Relaxed surfaces of Ca3As2O8 (R-3c)

Miller indices refer to the conventional cell with roughly a = 18.1 Å, c = 10.8 Å. A slab's termination, or an adsorbate's site, needn't be the most stable one. Unless it was free, the lattice is the bulk crystal's, which may come from another functional.

A (11-20) slab (24 As, 36 Ca and 96 O atoms), relaxed in r2SCAN with the first 86 atoms held:
156
Lattice="10.7982 0 0 3.5994 10.5021 0 0 0 33.4696" pbc="T T F"
O 3.105 4.858 12.012
O 5.893 5.644 12.012
Ca 3.599 2.626 12.187
Ca 8.998 2.626 12.187
Ca 5.399 7.877 12.187
Ca 10.798 7.877 12.187
O 4.094 0.393 12.363
O 4.905 10.109 12.363
O 7.987 4.48 13.033
O 11.81 6.022 13.033
O 10.926 3.352 13.186
O 8.871 7.15 13.186
Ca 6.299 0.643 13.332
O 5.527 3.127 13.316
As 6.315 4.639 13.345
As 2.684 5.863 13.345
O 3.472 7.375 13.316
Ca 13.498 9.86 13.332
O 8.504 1.357 14.033
O 11.292 9.145 14.033
O 2.588 2.431 14.217
O 6.411 8.071 14.217
Ca 2.7 0 14.445
As 0.916 2.621 14.51
As 8.083 7.881 14.51
Ca 9.898 5.251 14.615
O 0.494 0.964 14.713
O 8.504 9.538 14.713
O 3.113 5.228 14.823
O 5.885 5.274 14.823
O 6.411 1.66 15.551
As 8.083 2.009 15.57
As 11.714 8.493 15.57
O 13.386 8.842 15.551
Ca 4.499 3.415 15.675
Ca 4.499 7.087 15.675
O 8.512 3.607 15.759
O 11.285 3.584 15.799
O 8.512 6.918 15.799
O 11.285 6.895 15.759
O 3.472 1.228 16.605
O 5.527 9.274 16.605
Ca 0 0 16.735
Ca 5.399 0 16.735
O 8.871 1.228 16.865
O 10.926 9.274 16.865
O 3.113 3.607 17.711
O 5.885 3.584 17.67
O 3.113 6.918 17.67
O 5.885 6.895 17.711
Ca 9.898 3.415 17.795
Ca 9.898 7.087 17.795
O 1.012 1.66 17.918
As 2.684 2.009 17.9
As 6.315 8.493 17.9
O 7.987 8.842 17.918
O 8.512 5.228 18.646
O 11.285 5.274 18.646
O 5.893 0.964 18.756
O 13.903 9.538 18.756
Ca 4.499 5.251 18.854
Ca 8.099 0 19.025
As 6.315 2.621 18.96
As 13.482 7.881 18.96
O 7.987 2.431 19.253
O 11.81 8.071 19.253
O 3.105 1.357 19.436
O 5.893 9.145 19.436
Ca 0.9 0.643 20.137
As 11.714 4.639 20.125
As 8.083 5.863 20.125
Ca 8.099 9.86 20.137
O 10.926 3.127 20.154
O 8.871 7.375 20.154
O 5.527 3.352 20.284
O 3.472 7.15 20.284
O 2.588 4.48 20.437
O 6.411 6.022 20.437
O 9.493 0.393 21.107
O 10.304 10.109 21.107
Ca 3.599 2.626 21.282
Ca 8.998 2.626 21.282
Ca 5.399 7.877 21.282
Ca 10.798 7.877 21.282
O 8.504 4.858 21.458
O 11.292 5.644 21.458
O 9.385 3.389 7.278
Ca 8.074 4.995 7.608
O 10.015 6.178 7.557
O 6.603 1.741 8.447
O 13.254 8.745 8.436
O 10.039 8.864 8.569
As 10.138 2.904 8.682
O 11.809 3.283 8.7
As 9.649 7.276 8.742
O 7.884 7.011 8.819
O 9.842 1.292 8.894
Ca 2.683 1.804 9.021
Ca 6.289 8.697 9.059
Ca 11.684 10.397 9.153
O 6.619 4.396 9.403
O 4.108 0.023 9.573
O 2.396 6.139 9.584
O 4.955 10.443 9.625
As 6.242 2.725 9.72
As 2.762 7.793 9.743
O 4.513 2.936 9.991
O 4.507 7.59 10.029
O 9.572 3.827 10.082
Ca 4.466 5.264 10.194
O 10.119 6.677 10.315
Ca 11.688 4.765 10.654
Ca 8.064 5.863 11.011
As 0.82 0.61 11.074
O 1.684 2.078 11.1
O 6.961 2.143 11.129
O 7.342 8.422 11.118
O 12.793 8.49 11.093
As 8.179 9.908 11.062
O 9.835 9.782 11.355
O 9.992 0.751 11.482
O 4.593 0.751 21.987
O 4.436 9.782 22.115
O 1.562 2.143 22.34
As 6.219 0.61 22.396
O 7.083 2.078 22.369
O 12.741 8.422 22.352
O 7.394 8.49 22.377
As 13.579 9.908 22.408
Ca 2.665 5.863 22.459
Ca 6.289 4.765 22.815
O 4.719 6.677 23.155
Ca 9.865 5.264 23.276
O 4.173 3.827 23.388
O 9.906 7.59 23.44
O 9.912 2.936 23.478
As 11.641 2.725 23.75
As 8.161 7.793 23.727
O 10.354 10.443 23.845
O 9.507 0.023 23.897
O 7.795 6.139 23.886
O 12.018 4.396 24.067
Ca 6.285 10.397 24.316
Ca 8.082 1.804 24.449
Ca 11.688 8.697 24.411
O 4.443 1.292 24.576
O 2.485 7.011 24.651
As 4.25 7.276 24.728
As 4.739 2.904 24.788
O 6.41 3.283 24.769
O 4.64 8.864 24.9
O 1.204 1.741 25.023
O 7.855 8.745 25.034
Ca 2.675 4.995 25.861
O 4.616 6.178 25.912
O 3.986 3.389 26.192

A (02-21) slab (24 As, 36 Ca and 96 O atoms), relaxed in r2SCAN with the first 82 atoms held:
156
Lattice="12.7325 0 0 -0.2611 12.7298 0 0 0 29.8308" pbc="T T F"
Ca 3.04 0.075 11.734
As 3.048 6.29 11.721
Ca 9.398 6.32 11.734
As 9.298 12.67 11.747
O 5.569 0.395 12.238
O 11.835 5.833 12.238
O 0.501 12.113 12.245
O 6.912 6.869 12.271
O 0.954 3.706 12.532
O 7.316 2.582 12.594
O 5.043 9.008 12.591
O 11.39 9.935 12.58
O 3.814 5.23 12.751
O 2.246 7.364 12.776
O 8.521 11.587 12.837
O 10.216 1.03 12.886
Ca 0.012 1.527 13.217
Ca 9.419 3.116 13.325
As 12.611 4.721 13.298
Ca 12.493 7.889 13.336
Ca 2.922 9.481 13.325
Ca 9.288 9.481 13.325
Ca 6.084 11.072 13.313
As 12.466 11.06 13.283
As 6.226 1.511 13.351
Ca 6.093 4.705 13.432
As 6.11 7.902 13.366
O 8.622 5.202 13.763
O 10.055 7.375 13.812
O 2.291 1.001 13.898
O 3.598 11.598 13.874
O 5.151 2.526 14.117
O 11.522 3.65 14.055
O 7.186 9.026 14.069
O 0.801 9.953 14.058
O 7.003 0.399 14.411
O 0.536 5.837 14.411
O 5.343 6.849 14.404
O 11.665 12.092 14.378
Ca 3.065 6.157 14.915
As 9.279 6.292 14.902
Ca 9.179 12.641 14.915
As 2.796 12.671 14.928
O 8.903 2.338 15.42
O 2.42 3.865 15.427
O 3.333 8.692 15.419
O 9.779 10.167 15.453
O 6.738 4.146 15.713
O 0.281 1.978 15.762
O 11.955 8.343 15.773
O 5.484 10.483 15.776
O 8.204 7.037 15.933
O 10.369 5.512 15.957
O 1.729 11.873 16.018
O 4.134 0.621 16.067
Ca 4.579 3.159 16.398
Ca 10.945 3.038 16.517
As 1.383 3.077 16.464
As 7.775 3.092 16.48
Ca 12.471 6.232 16.506
Ca 1.265 9.426 16.495
As 4.436 9.372 16.533
As 10.827 9.387 16.548
Ca 5.975 12.597 16.506
Ca 12.341 12.597 16.506
Ca 7.631 9.304 16.614
O 8.077 11.842 16.945
O 10.481 0.59 16.994
O 4.007 5.427 17.079
O 1.842 6.951 17.055
O 6.726 1.98 17.237
O 0.255 4.121 17.24
O 5.472 8.318 17.299
O 11.93 10.486 17.251
O 2.431 2.296 17.56
O 8.877 3.771 17.593
O 9.79 8.598 17.586
O 3.307 10.125 17.593
As 2.932 6.171 18.11
Ca 9.145 6.306 18.097
As 9.153 12.522 18.084
Ca 2.77 12.552 18.097
O 10.987 6.539 8.111
O 9.496 8.93 8.51
Ca 9.782 0.075 8.779
O 3.755 3.923 8.934
O 2.594 9.226 8.862
O 10.132 2.291 9.012
As 9.831 7.356 8.967
O 7.819 11.271 8.966
O 6.015 2.048 9.244
O 6.513 8.68 9.311
O 0.343 10.929 9.402
O 12.276 4.167 9.519
O 8.523 6.364 9.538
As 4.805 3.092 9.9
Ca -0.13 6.446 9.898
As 1.493 9.85 9.949
Ca 6.279 6.476 10.028
As 7.447 9.928 9.973
Ca 6.421 0.015 10.073
As 11.163 3.073 10.141
Ca 7.958 3.012 10.223
Ca 4.417 9.214 10.216
Ca 11.152 9.819 10.228
Ca 1.704 3.492 10.344
O 10.69 7.59 10.502
O 8.467 0.751 10.708
O 5.916 4.199 10.674
O 1.891 5.66 10.676
O 4.196 7.047 10.731
O 0.546 8.638 10.715
O 10.36 11.977 10.66
O 3.725 2.093 10.806
O 12.134 1.963 10.947
O 6.165 10.719 10.889
O 9.934 3.825 11.138
O 8.613 9.442 11.071
O 2.641 10.537 11.133
O 5.437 11.734 18.545
O 0.004 0.646 18.823
O 11.662 6.686 18.787
O 11.222 3.095 18.919
O 0.815 8.857 18.923
O 7.265 9.569 18.95
O 8.529 0.893 18.998
O 5.003 3.392 19.032
O 9.938 11.431 19.024
O 2.306 5.004 19.217
O 7.034 5.601 19.204
O 3.529 7.298 19.264
Ca 5.862 7.641 19.363
Ca 0.035 4.79 19.477
As 6.188 10.663 19.695
Ca 11.984 10.98 19.656
Ca 6.297 0.964 19.802
As 12.137 1.877 19.809
As 12.506 7.842 19.811
O 1.624 11.612 19.792
Ca 2.859 2.676 19.861
Ca 9.236 2.689 19.945
As 6.056 4.379 19.937
Ca 2.874 9.646 19.872
O 3.918 0.648 20.015
O 5.052 9.518 20.281
O 0.669 2.882 20.357
O 7.103 3.241 20.639
O 11.51 8.869 20.634
O 0.743 6.78 20.758
O 6.732 11.75 20.822
O 11.001 1.429 20.929
O 5.017 5.281 20.96
Ca 2.939 6.132 21.099
As 2.545 12.454 21.071
O 2.017 0.973 21.787
O 3.211 11.123 21.786

A (10-10) slab (24 As, 36 Ca and 96 O atoms), relaxed in r2SCAN with the first 76 atoms held:
156
Lattice="10.7982 0 0 0 18.1901 0 0 0 28.1649" pbc="T T F"
Ca 0 0 11.797
Ca 5.399 0 11.797
Ca 8.099 2.29 11.797
Ca 2.7 6.976 11.797
O 6.712 7.183 11.82
O 9.485 7.183 11.773
O 1.313 11.007 11.82
O 4.086 11.007 11.773
Ca 8.099 11.215 11.797
Ca 2.7 15.9 11.797
O 6.705 4.372 12.189
O 1.305 13.818 12.189
Ca 4.499 3.403 12.439
As 9.914 5.705 12.409
As 4.515 12.485 12.409
Ca 9.898 14.787 12.439
O 0.788 5.393 12.567
O 6.187 12.797 12.567
O 10.304 2.021 12.761
O 4.905 16.169 12.761
O 7.327 0.13 13.025
O 1.927 18.06 13.025
O 2.294 2.702 13.154
O 7.693 15.488 13.154
O 1.313 8.119 13.441
O 6.712 10.071 13.441
O 4.387 1.183 13.457
O 4.086 8.159 13.464
O 9.485 10.031 13.464
O 9.786 17.007 13.457
Ca 8.099 8.035 13.632
Ca 2.7 10.155 13.632
O 3.727 5.546 13.696
O 9.126 12.644 13.696
As 2.715 1.165 13.806
As 8.115 17.025 13.806
O 9.126 5.676 13.921
O 3.727 12.514 13.921
O 8.211 2.518 14.227
O 2.812 15.672 14.227
As 9.882 2.225 14.418
Ca 1.8 4.548 14.422
Ca 7.199 4.548 14.422
As 4.515 6.87 14.427
As 9.914 11.32 14.427
Ca 1.8 13.643 14.422
Ca 7.199 13.643 14.422
As 4.483 15.965 14.418
O 6.187 6.577 14.617
O 0.788 11.613 14.617
O 5.271 3.419 14.924
O 10.67 14.771 14.924
As 0.884 7.93 15.038
As 6.283 10.26 15.038
O 10.67 3.549 15.149
O 5.271 14.641 15.149
Ca 6.299 1.06 15.212
Ca 0.9 17.13 15.212
O 10.312 0.936 15.38
O 2.286 0.976 15.404
O 10.01 7.912 15.388
O 4.611 10.278 15.388
O 7.685 17.214 15.404
O 4.913 17.255 15.38
O 1.305 6.393 15.691
O 6.705 11.797 15.691
O 7.071 8.965 15.82
O 1.672 9.225 15.82
O 4.094 7.074 16.083
O 9.493 11.116 16.083
O 2.812 3.702 16.277
O 8.211 14.488 16.277
As 4.483 3.39 16.436
Ca 9.898 5.692 16.405
Ca 4.499 12.498 16.405
As 9.882 14.8 16.436
O 2.406 6.176 7.726
O 7.805 12.014 7.726
O 3.069 1.289 8.148
O 8.468 16.901 8.148
O 6.241 0.837 8.168
O 0.842 17.353 8.168
Ca 9.89 0.517 8.47
O 5.752 3.578 8.475
O 0.353 14.612 8.475
Ca 4.49 17.673 8.47
O 10.525 6.504 8.773
O 5.126 11.686 8.773
Ca 3.756 4.557 8.902
Ca 9.155 13.633 8.902
As 6.538 2.228 9.038
As 1.411 6.575 9.009
As 6.81 11.615 9.009
As 1.139 15.962 9.038
O 8.266 2.538 9.1
Ca 9.054 4.739 9.125
Ca 3.655 13.451 9.125
O 2.867 15.652 9.1
As 2.6 1.363 9.743
O 7.269 5.827 9.717
O 1.87 12.363 9.717
As 7.999 16.827 9.743
O 1.952 8.028 9.799
O 7.351 10.162 9.799
O 0.893 1.419 10.033
O 6.292 16.771 10.033
O 1.834 5.33 10.126
O 7.234 12.86 10.126
Ca 8.125 7.954 10.152
Ca 2.726 10.236 10.152
O 3.115 2.836 10.428
O 8.514 15.354 10.428
O 3.416 0.038 10.472
O 8.815 18.152 10.472
O 6.122 1.927 10.695
O 0.723 16.264 10.695
O 4.688 5.503 10.803
O 10.087 12.687 10.803
As 6.335 5.701 11.165
As 0.936 12.489 11.165
O 9.524 4.416 11.293
O 4.125 13.774 11.293
Ca 0.978 3.444 11.388
Ca 6.377 14.746 11.388
O 7.854 4.918 16.57
O 2.455 13.272 16.57
O 4.752 1.831 16.91
O 7.685 2.164 16.948
Ca 0.821 2.272 16.906
Ca 6.22 15.918 16.906
O 2.286 16.026 16.948
O 10.151 16.359 16.91
Ca 3.727 9.042 17.221
Ca 9.126 9.148 17.221
O 4.844 4.684 17.464
Ca 2.789 5.909 17.455
Ca 8.188 12.282 17.455
O 10.243 13.506 17.464
As 8.207 3.555 17.691
O 9.943 3.592 17.726
As 2.808 14.635 17.691
O 4.544 14.598 17.726
Ca 6.454 6.102 18.132
O 10.277 7.316 18.065
O 4.878 10.874 18.065
Ca 1.055 12.088 18.132
O 2.185 7.777 18.387
O 5.731 8.311 18.41
O 0.332 9.879 18.41
O 7.584 10.413 18.387
O 7.496 4.204 19.042
As 0.63 8.26 19.005
As 6.029 9.931 19.005
O 2.097 13.986 19.042
O 0.501 8.062 20.604
O 5.9 10.128 20.604
